Relaxed crystal structures

C2HPN2 (Cm), relaxed in r2SCAN+D4:
{"group": "Cm", "cell": {"a": 7.168, "b": 8.903, "c": 5.779, "beta": 145.69}, "sites": [["P", "2a", 0, 0, 0], ["C", "4b", 0.2138, 0.1466, 0.0668], ["N", "4b", 0.3248, 0.2446, 0.0752], ["H", "2a", 0.2126, 0, 0.411]]}

NH4PBr4 (P-1), relaxed in r2SCAN+D4:
{"group": "P-1", "cell": {"a": 6.215, "b": 8.38, "c": 9.29, "alpha": 64.26, "beta": 71.31, "gamma": 96.27}, "sites": [["P", "2i", 0.2602, 0.3314, 0.5324], ["Br", "2i", 0.7949, 0.3419, 0.8918], ["Br", "2i", 0.4815, 0.7046, 0.6784], ["Br", "2i", -0.0826, 0.1879, 0.5526], ["Br", "2i", 0.2849, 0.108, 0.7689], ["N", "2i", 0.2007, 0.2832, 0.0716], ["H", "2i", 0.3749, 0.2958, 0.0016], ["H", "2i", 0.1978, 0.3927, 0.0968], ["H", "2i", 0.0985, 0.2884, 0.002], ["H", "2i", 0.1316, 0.1603, 0.1865]]}

NH4PBr4 (P-1), relaxed in r2SCAN+D4:
{"group": "P-1", "cell": {"a": 5.851, "b": 6.256, "c": 12.387, "alpha": 91.27, "beta": 90.36, "gamma": 94.85}, "sites": [["P", "2i", 0.0751, 0.0448, 0.3265], ["Br", "2i", 0.7404, 0.7418, 0.1189], ["Br", "2i", 0.2449, 0.2064, 0.1813], ["Br", "2i", 0.2376, 0.7375, 0.3248], ["Br", "2i", 0.2736, 0.2209, 0.4616], ["N", "2i", 0.241, 0.7592, -0.0111], ["H", "2i", 0.3842, 0.7609, 0.0386], ["H", "2i", 0.0927, 0.7531, 0.0345], ["H", "2i", 0.2495, 0.8975, 0.9447], ["H", "2i", 0.2379, 0.6246, 0.9393]]}

(PH4)(HF2) (P-421m), relaxed in r2SCAN+D4:
{"group": "P-42_1m", "cell": {"a": 6.056, "c": 3.995}, "sites": [["P", "2a", 0, 0, 0], ["F", "4e", 0.1327, 0.6327, 0.3647], ["H", "2c", 0, 0.5, 0.3653], ["H", "8f", 0.9444, 0.177, 0.7939]]}

(PH4)(HF2) (P-421m), relaxed in r2SCAN:
{"group": "P-42_1m", "cell": {"a": 6.099, "c": 4.005}, "sites": [["P", "2a", 0, 0, 0], ["F", "4e", 0.1319, 0.6319, 0.3653], ["H", "2c", 0, 0.5, 0.3659], ["H", "8f", 0.945, 0.176, 0.7945]]}

PH4F (P4/nmm), relaxed in r2SCAN+D4:
{"group": "P4/nmm", "origin": 1, "cell": {"a": 5.183, "c": 3.603}, "sites": [["P", "2a", 0, 0, 0], ["F", "2c", 0, 0.5, 0.3856], ["H", "8i", 0, 0.2184, 0.7707]]}

(PH4)(H2PO2) (Cmme), relaxed in r2SCAN+D4:
{"group": "Cmme", "cell": {"a": 7.698, "b": 12.235, "c": 3.897}, "sites": [["P", "4a", 0.25, 0, 0], ["P", "4g", 0, 0.25, 0.533], ["O", "8m", 0, 0.1423, 0.3427], ["H", "8n", 0.1432, 0.25, 0.7612], ["H", "16o", 0.1467, 0.0647, 0.7885]]}

(PH4)(HF2) (Cmme), relaxed in r2SCAN+D4:
{"group": "Cmme", "cell": {"a": 7.715, "b": 10.301, "c": 3.925}, "sites": [["P", "4a", 0.25, 0, 0], ["H", "4g", 0, 0.25, 0.3622], ["F", "8m", 0, 0.1398, 0.364], ["H", "16o", 0.1471, 0.0776, 0.7909]]}

(PH4)(HF2) (P1), relaxed in r2SCAN+D4:
{"group": "P1", "cell": {"a": 5.502, "b": 4.294, "c": 4.256, "alpha": 90.64, "beta": 74.05, "gamma": 97.89}, "sites": [["P", "1a", 0, 0, 0], ["H", "1a", 0.1877, 0.9178, 1.1388], ["F", "1a", 0.3897, 0.7009, 0.4793], ["H", "1a", 0.51, 0.6265, 0.5734], ["F", "1a", 0.7052, 0.5021, 0.7223], ["H", "1a", 0.8008, 0.6722, 0.8244], ["H", "1a", 0.8778, 0.1875, 0.252], ["H", "1a", 1.1501, 0.2412, 0.783]]}
